Relaxed surfaces of LaNiGa2 (Cmmm)

Miller indices refer to the conventional cell with roughly a = 4.2 Å, b = 17.6 Å, c = 4.2 Å. A slab's termination, or an adsorbate's site, needn't be the most stable one. Unless it was free, the lattice is the bulk crystal's, which may come from another functional.

A (132) slab (48 Ga, 24 La and 24 Ni atoms), relaxed in r2SCAN:
96
Lattice="9.9868 0 0 2.7895 17.5294 0 0 0 26.4665" pbc="T T F"
Ga 0.026 0.076 8.093
La 1.843 2.589 8.159
La 8.243 11.19 8.22
Ga 4.238 0.637 8.637
Ni 7.11 4.255 8.74
Ga 7.48 6.591 8.732
Ga 10.649 9.334 8.698
Ga 4.96 3.153 8.842
Ni 3.498 12.909 8.762
Ga 3.951 15.207 8.813
Ga 11.339 11.836 8.888
La 7.299 0.989 9.335
Ni 4.873 17.378 9.322
Ni 8.381 8.683 9.354
La 3.763 9.706 9.464
Ga 9.14 3.619 9.638
Ga 5.551 12.409 9.657
La 7.13 15.273 9.742
La 10.654 6.495 9.793
Ga 3.212 4.464 10.221
Ni 6.104 7.803 10.195
Ga 9.603 13.203 10.195
Ni 12.491 16.488 10.219
Ga 0.464 1.212 10.652
Ga 4.004 6.793 10.678
Ga 6.831 9.997 10.665
Ga 10.381 15.562 10.67
Ni 1.118 3.541 11.001
Ni 7.498 12.321 11.023
La 6.462 4.749 11.241
La 2.821 13.471 11.285
Ga 8.146 7.574 11.548
Ga 4.553 16.289 11.513
La 3.547 1.503 11.622
La 9.94 10.295 11.668
Ni 8.876 2.613 11.861
Ni 5.264 11.39 11.891
Ga 2.27 8.156 11.973
Ga 8.685 16.91 11.985
Ga 5.959 13.688 12.346
Ga 6.713 1.749 12.434
Ga 9.589 4.898 12.388
Ga 3.106 10.515 12.511
Ni 10.182 7.242 12.791
Ni 6.576 16.02 12.8
La 5.483 8.393 13.138
Ga 0.908 2.421 13.226
Ga 7.287 11.168 13.241
La 11.886 17.17 13.151
La 2.713 5.197 13.328
La 9.086 13.949 13.316
Ni 8 6.347 13.675
Ni 4.409 15.099 13.666
Ga 5.089 3.074 13.955
Ga 11.469 11.84 14.032
Ga 8.593 8.692 14.078
Ga 5.026 17.431 14.121
Ga 5.926 5.434 14.494
Ga 2.3 14.209 14.481
Ni 2.931 2.2 14.576
Ni 9.306 10.976 14.605
La 8.242 3.294 14.799
La 4.649 12.087 14.844
Ga 10.036 6.015 14.919
Ga 6.432 14.83 14.954
La 5.375 0.118 15.181
La 1.734 8.841 15.225
Ni 0.698 1.268 15.444
Ni 7.077 10.049 15.465
Ga 1.364 3.592 15.801
Ga 4.191 6.796 15.789
Ga 7.732 12.377 15.815
Ga 10.59 15.557 15.797
Ga 4.983 9.125 16.245
Ni 8.481 14.631 16.247
Ga 8.579 0.386 16.272
Ni 2.091 5.786 16.272
La 7.528 7.095 16.673
La 3.855 15.846 16.724
Ga 2.644 1.18 16.809
Ga 9.042 9.97 16.828
La 4.432 3.884 17.003
Ni 9.801 4.906 17.112
La 10.883 12.6 17.131
Ni 6.111 13.741 17.144
Ga 6.843 1.754 17.578
Ga 3.235 10.437 17.624
Ni 4.697 0.681 17.705
Ga 10.702 6.998 17.735
Ni 11.072 9.335 17.726
Ga 7.034 15.911 17.653
Ga 7.533 4.255 17.769
Ga 3.958 12.952 17.829
La 9.939 2.4 18.247
La 6.352 11 18.308
Ga 8.169 13.514 18.374

A (101) slab (28 Ga, 14 La and 14 Ni atoms), relaxed in r2SCAN:
56
Lattice="5.9949 0 0 0 17.579 0 0 0 24.6324" pbc="T T F"
Ga 0.124 5.22 7.935
La 3.048 6.391 7.904
La 3.048 11.188 7.904
Ga 0.124 12.359 7.935
Ga 0.039 0 8.115
Ga 2.945 0 8.121
Ni 5.966 7.562 8.148
Ni 5.966 10.017 8.148
La 1.485 2.596 9.207
Ga 4.51 3.678 9.24
Ga 4.51 13.901 9.24
La 1.485 14.983 9.207
Ni 4.492 1.299 9.402
Ga 1.589 8.789 9.388
Ga 4.409 8.789 9.435
Ni 4.492 16.28 9.402
Ga 2.951 5.076 10.743
Ga 2.951 12.503 10.743
Ga 0.118 0 10.773
Ga 2.879 0 10.78
La 5.975 6.289 10.877
Ni 2.986 7.49 10.898
Ni 2.986 10.089 10.898
La 5.975 11.29 10.877
Ni 1.501 1.278 12.316
La 4.498 2.419 12.316
Ga 1.501 3.639 12.316
Ga 1.501 8.789 12.316
Ga 4.498 8.789 12.316
Ga 1.501 13.94 12.316
La 4.498 15.16 12.316
Ni 1.501 16.301 12.316
Ni 0.016 7.49 13.735
Ni 0.016 10.089 13.735
La 3.022 6.289 13.755
La 3.022 11.29 13.755
Ga 0.123 0 13.853
Ga 2.884 0 13.859
Ga 0.051 5.076 13.889
Ga 0.051 12.503 13.889
Ni 4.504 1.299 15.23
Ga 1.413 8.789 15.244
Ga 4.588 8.789 15.197
Ni 4.504 16.28 15.23
La 1.517 2.596 15.425
Ga 4.486 3.678 15.393
Ga 4.486 13.901 15.393
La 1.517 14.983 15.425
Ga 0.057 0 16.511
Ga 2.963 0 16.517
Ni 3.031 7.562 16.484
Ni 3.031 10.017 16.484
Ga 2.878 5.22 16.697
La 5.948 6.391 16.728
La 5.948 11.188 16.728
Ga 2.878 12.359 16.697

A (132) slab (24 Ga, 12 La and 12 Ni atoms), relaxed in r2SCAN with the first 19 atoms held:
48
Lattice="9.4747 0 0 3.7932 9.2384 0 0 0 26.2186" pbc="T T F"
Ni 8.536 3.526 11.181
La 9.486 8.92 11.429
Ga 3.799 2.336 11.566
La 11.379 4.991 11.704
Ni 8.536 1.146 11.951
Ga 4.748 6.421 12.238
Ga 6.642 2.628 12.468
Ga 12.329 8.074 12.699
Ni 4.748 4.11 12.985
La 1.905 0.265 13.233
Ga 9.486 2.92 13.371
La 7.592 5.575 13.508
Ni 4.748 1.73 13.756
Ga 10.435 7.005 14.042
Ga 2.854 3.212 14.273
Ga 8.541 8.658 14.504
Ni 10.435 4.695 14.79
La 7.592 0.849 15.038
Ga 5.698 3.504 15.175
La 7.669 7.941 8.028
Ga 1.895 1.178 8.143
La 9.675 3.808 8.241
Ga 2.994 5.317 8.732
Ni 6.381 0.015 8.808
Ga 10.428 6.855 8.876
Ga 4.6 1.552 8.994
Ni 2.8 3.027 9.42
La 3.753 8.32 9.512
Ga 7.672 1.772 9.744
La 5.688 4.402 9.934
Ni 2.81 0.483 10.292
Ga 8.509 5.807 10.327
Ga 0.975 2.03 10.713
Ga 6.583 7.424 10.857
La 3.829 6.175 15.349
Ni 1.009 2.276 15.533
Ga 6.682 7.606 15.918
Ga 8.671 3.693 16.254
Ga 4.721 9.234 16.252
Ni 6.856 5.245 16.429
La 3.781 1.461 16.835
Ga 1.886 4.039 16.904
Ni 6.647 2.809 17.197
La 9.453 6.716 17.156
Ga 12.262 8.11 17.54
Ga 5.086 4.464 17.822
Ni 3.093 5.751 17.862
Ga 6.572 0.582 17.961

A (041) slab (16 Ga, 8 La and 8 Ni atoms), relaxed in r2SCAN with the first 14 atoms held:
32
Lattice="4.236 0 0 2.118 12.2162 0 0 0 27.1915" pbc="T T F"
Ga 2.118 1.606 11.244
La 2.118 4.969 11.542
Ga 2.118 8.229 11.741
La 2.118 11.489 11.94
Ga 4.236 2.635 12.238
Ni 4.236 9.129 12.61
Ga 4.236 6.756 13.267
Ni 4.236 4.382 13.924
Ga 4.236 10.876 14.296
La 2.118 2.023 14.594
Ga 2.118 5.283 14.793
La 2.118 8.543 14.992
Ga 2.118 11.905 15.29
Ni 4.236 6.183 15.662
Ni 4.236 10.167 8.12
Ga 2.118 4.427 8.386
La 2.118 7.918 8.466
Ga 2.118 11.172 8.606
La 4.236 2.172 8.845
Ga 4.236 5.571 9.162
Ni 4.236 12.063 9.564
Ga 4.236 9.639 10.313
Ni 4.236 7.296 10.876
Ga 4.236 3.881 16.227
Ni 4.236 1.509 16.78
Ga 4.236 7.93 17.36
La 4.236 11.304 17.756
Ga 2.118 2.425 17.904
La 2.118 5.622 18.126
Ga 2.118 9.058 18.132
Ni 4.236 3.442 18.465
Ga 4.236 1.172 19.153

A (310) slab (32 Ga, 16 La and 16 Ni atoms), relaxed in r2SCAN with the first 25 atoms held:
64
Lattice="4.2421 0 0 0 26.4534 0 0 0 26.6894" pbc="T T F"
Ga 2.121 23.125 11.224
La 0 20.507 11.434
Ga 2.121 18.031 11.633
La 0 15.556 11.832
Ga 2.121 12.938 12.042
Ni 2.121 10.517 12.237
Ga 0 9.27 12.337
Ni 2.121 8.023 12.437
Ga 2.121 5.602 12.632
La 0 2.984 12.842
Ga 2.121 0.509 13.041
La 0 24.486 13.24
Ga 2.121 21.868 13.45
Ni 2.121 19.448 13.644
Ga 0 18.201 13.744
Ni 2.121 16.954 13.845
Ga 2.121 14.533 14.039
La 0 11.915 14.249
Ga 2.121 9.44 14.448
La 0 6.964 14.647
Ga 2.121 4.346 14.857
Ni 2.121 1.925 15.052
Ga 0 0.678 15.152
Ni 2.121 25.885 15.252
Ga 2.121 23.464 15.447
Ga 2.121 12.394 7.934
Ga 0 8.876 8.044
Ni 2.121 10.087 8.177
Ga 2.121 5.227 8.316
Ni 2.121 7.628 8.441
La 0 2.604 8.628
Ga 2.121 0.163 8.898
La 0 24.157 9.058
Ga 2.121 21.508 9.192
Ga 0 17.874 9.393
Ni 2.121 19.154 9.59
Ga 2.121 14.284 9.657
Ni 2.121 16.667 9.757
La 0 11.542 10.083
Ga 2.121 9.072 10.306
La 0 6.579 10.399
Ga 2.121 3.988 10.603
Ga 0 0.325 10.846
Ni 2.121 1.61 10.869
Ni 2.121 25.511 11.073
La 0 20.857 15.654
Ga 2.121 18.361 15.792
La 0 15.883 16.064
Ga 2.121 13.28 16.299
Ni 2.121 10.903 16.384
Ni 2.121 8.309 16.642
Ga 0 9.67 16.552
La 0 3.311 16.995
Ga 2.121 5.84 16.952
Ga 2.121 0.837 17.221
La 0 24.841 17.398
Ni 2.121 19.781 17.656
Ga 2.121 22.179 17.708
Ni 2.121 17.263 17.863
Ga 0 18.546 18.042
Ga 2.121 14.902 18.335
La 0 12.248 18.462
La 0 7.409 18.612
Ga 2.121 9.821 18.568

A (023) slab (32 Ga, 16 La and 16 Ni atoms), relaxed in r2SCAN with the first 24 atoms held:
64
Lattice="4.236 0 0 2.118 26.7075 0 0 0 26.7038" pbc="T T F"
Ga 2.118 11.3 11.395
Ga 2.118 25.36 11.509
Ga 4.236 12.712 11.623
La 2.118 1.105 11.903
Ni 4.236 15.11 12.008
Ga 2.118 16.345 12.207
Ni 4.236 17.58 12.406
La 4.236 4.878 12.511
Ga 4.236 19.978 12.791
Ga 2.118 7.33 12.905
Ga 2.118 21.39 13.019
La 4.236 9.782 13.299
Ni 2.118 23.788 13.404
Ga 4.236 25.023 13.603
Ni 2.118 26.258 13.802
La 2.118 13.556 13.907
Ga 4.236 1.948 14.187
Ga 4.236 16.008 14.301
Ga 2.118 3.361 14.415
La 2.118 18.46 14.696
Ni 2.118 5.758 14.8
Ga 4.236 6.993 14.999
Ni 2.118 8.229 15.198
La 4.236 22.234 15.303
Ga 2.118 17.061 7.959
Ni 4.236 15.87 8.109
Ni 4.236 18.266 8.418
La 4.236 5.648 8.544
Ga 4.236 20.669 8.615
Ga 2.118 8.014 8.734
Ga 2.118 22.104 8.848
La 4.236 10.295 9.224
Ga 4.236 25.738 9.286
Ni 2.118 24.464 9.361
La 2.118 14.302 9.696
Ni 4.236 0.211 9.796
Ga 4.236 2.613 9.964
Ga 2.118 4.005 10.199
Ga 4.236 16.715 10.235
La 2.118 19.186 10.423
Ni 2.118 6.412 10.59
Ga 4.236 7.666 10.863
Ni 2.118 8.925 11.033
La 4.236 22.924 11.026
Ga 2.118 24.699 15.607
Ga 2.118 10.601 15.731
Ga 4.236 11.992 15.948
La 2.118 0.388 16.093
Ni 4.236 14.4 16.175
Ga 2.118 15.675 16.343
Ni 4.236 16.95 16.578
La 4.236 4.236 16.837
Ga 4.236 19.351 17.001
Ga 2.118 6.64 17.062
Ga 2.118 20.734 17.262
La 4.236 8.965 17.358
Ni 2.118 23.143 17.35
Ni 2.118 25.562 17.777
Ga 4.236 24.294 17.891
La 2.118 13.073 17.999
Ga 4.236 1.213 18.3
Ga 2.118 2.542 18.404
Ga 4.236 15.373 18.44
La 2.118 17.712 18.66

A (081) slab (48 Ga, 24 La and 24 Ni atoms), relaxed in r2SCAN:
96
Lattice="4.236 0 0 0 38.2194 0 0 0 27.3469" pbc="T T F"
Ga 2.118 36.143 8.015
Ga 2.118 8.474 8.234
La 0 10.834 8.16
La 2.118 29.677 8.565
La 2.118 1.057 8.773
Ni 2.118 12.937 8.751
Ga 2.118 15.344 8.772
Ga 0 27.341 8.754
Ga 0 34.217 8.836
Ni 0 36.565 8.895
Ni 0 31.755 9.038
Ga 0 3.266 9.136
La 0 19.98 9.158
Ni 2.118 17.62 9.417
Ga 0 13.636 9.553
Ga 2.118 22.129 9.64
Ga 2.118 32.568 9.757
Ga 2.118 4.152 10.194
La 0 6.599 10.163
Ni 2.118 9.08 10.409
Ga 2.118 11.485 10.56
Ga 0 23.101 10.664
La 2.118 25.556 10.693
Ga 0 38.064 10.787
Ni 2.118 14.079 10.89
Ni 0 28.022 10.909
La 0 16.542 11.04
Ga 0 30.417 10.957
Ni 0 33.032 11.018
La 2.118 35.511 11.073
Ga 2.118 19.158 11.242
Ga 0 9.725 11.352
Ga 2.118 28.711 11.825
Ga 2.118 0.361 12.167
La 0 2.838 12.291
Ni 2.118 5.399 12.295
Ga 2.118 7.804 12.41
Ga 0 19.48 12.606
Ni 2.118 10.267 12.652
La 0 12.713 12.705
La 2.118 21.954 12.832
Ni 0 24.398 12.775
Ga 0 26.833 12.953
La 2.118 31.756 13.013
Ga 2.118 15.039 13.11
Ni 0 29.302 13.123
Ga 0 34.148 13.117
Ga 0 5.952 13.407
Ga 2.118 25.01 13.94
Ni 2.118 1.66 14.224
Ga 0 15.923 14.237
Ga 2.118 35.033 14.23
La 0 37.425 14.334
Ga 2.118 4.129 14.394
La 0 9.008 14.515
Ni 2.118 6.564 14.572
La 2.118 18.249 14.642
Ga 2.118 11.482 14.741
Ni 0 20.695 14.695
Ga 0 23.158 14.937
Ni 0 25.563 15.052
La 2.118 28.124 15.056
Ga 0 30.6 15.18
Ga 0 2.251 15.522
Ga 2.118 21.237 15.995
Ga 0 11.804 16.105
La 2.118 14.42 16.307
La 0 33.67 16.274
Ni 2.118 36.149 16.329
Ga 2.118 0.545 16.39
Ni 2.118 2.94 16.438
Ni 0 16.883 16.456
Ga 2.118 31.117 16.56
La 0 5.406 16.654
Ga 2.118 7.861 16.683
Ga 0 19.477 16.786
Ni 0 21.882 16.937
La 2.118 24.362 17.183
Ga 0 26.81 17.153
Ga 0 36.613 17.59
Ga 0 8.832 17.706
Ga 2.118 17.326 17.794
Ni 0 13.342 17.93
La 2.118 10.981 18.189
Ga 2.118 27.696 18.211
Ni 2.118 37.426 18.309
Ni 2.118 32.617 18.452
Ga 2.118 34.965 18.511
Ga 2.118 3.62 18.593
Ga 0 15.618 18.575
Ni 0 18.025 18.596
La 0 29.905 18.574
La 0 1.284 18.781
Ga 0 22.488 19.113
La 2.118 20.128 19.186
Ga 0 33.038 19.332

A (221) slab (24 Ga, 12 La and 12 Ni atoms), relaxed in r2SCAN with the first 19 atoms held:
48
Lattice="9.0411 0 0 0.9923 9.4308 0 0 0 26.6035" pbc="T T F"
Ga 3.577 5.348 11.374
Ga 9.041 7.633 11.525
Ga 4.472 0.486 11.676
La 1.918 2.663 12.048
Ni 6.832 0.238 12.187
Ga 8.545 4.825 12.451
Ni 1.216 9.413 12.715
La 6.13 6.988 12.854
Ga 3.577 9.164 13.226
Ga 8.049 2.018 13.377
Ga 4.472 4.303 13.528
La 1.918 6.479 13.901
Ni 6.832 4.054 14.04
Ga 8.545 8.642 14.303
Ni 9.265 3.798 14.567
La 5.138 1.373 14.706
Ga 2.585 3.55 15.079
Ga 8.049 5.834 15.23
Ga 4.472 8.119 15.38
Ga 8.989 0.172 8.095
Ga 5.553 2.561 8.178
La 2.848 4.433 8.497
Ni 7.748 2.074 8.712
Ga 9.5 6.835 8.945
Ni 1.182 1.923 9.181
La 7.052 8.817 9.151
Ga 3.532 1.558 9.47
Ga 8.951 3.947 9.563
Ga 5.478 6.078 9.7
La 2.973 8.28 10.194
Ni 7.777 5.884 10.384
Ga 8.529 0.94 10.662
Ni 1.251 5.576 10.85
La 6.134 3.184 11.082
La 0.902 0.856 15.739
Ni 6.792 7.876 15.791
Ga 7.571 3.199 16.155
Ni 9.384 7.55 16.306
La 5.116 5.181 16.624
Ga 2.62 7.328 17.027
Ga 8.136 9.403 17.141
Ga 3.553 2.519 17.333
Ni 5.918 1.985 17.368
La 0.96 4.69 17.601
Ga 7.604 6.766 17.794
Ni 8.387 1.869 17.88
La 5.177 9.017 18.253
Ga 1.578 1.61 18.602

A (021) slab (12 Ga, 6 La and 6 Ni atoms), relaxed in r2SCAN with the first 10 atoms held:
24
Lattice="4.236 0 0 2.118 9.7596 0 0 0 26.8144" pbc="T T F"
La 4.236 6.465 11.354
Ni 2.118 2.179 11.64
Ga 4.236 3.306 12.184
Ni 2.118 4.433 12.728
La 4.236 0.147 13.015
Ga 2.118 6.62 13.783
Ga 2.118 2.384 14.094
Ga 4.236 7.908 14.405
La 4.236 4.621 15.174
Ni 2.118 0.336 15.461
Ni 2.118 4.065 8.126
Ga 4.236 5.227 8.318
La 4.236 2.065 9.117
Ni 2.118 6.217 9.152
Ga 2.118 8.49 9.938
Ga 2.118 4.185 10.402
Ga 2.118 0.032 10.507
Ga 4.236 1.426 15.996
Ni 2.118 2.651 16.523
La 2.118 8.094 16.986
Ga 2.118 4.776 17.675
Ga 2.118 0.62 17.87
Ga 4.236 6.044 18.051
La 4.236 2.758 18.783
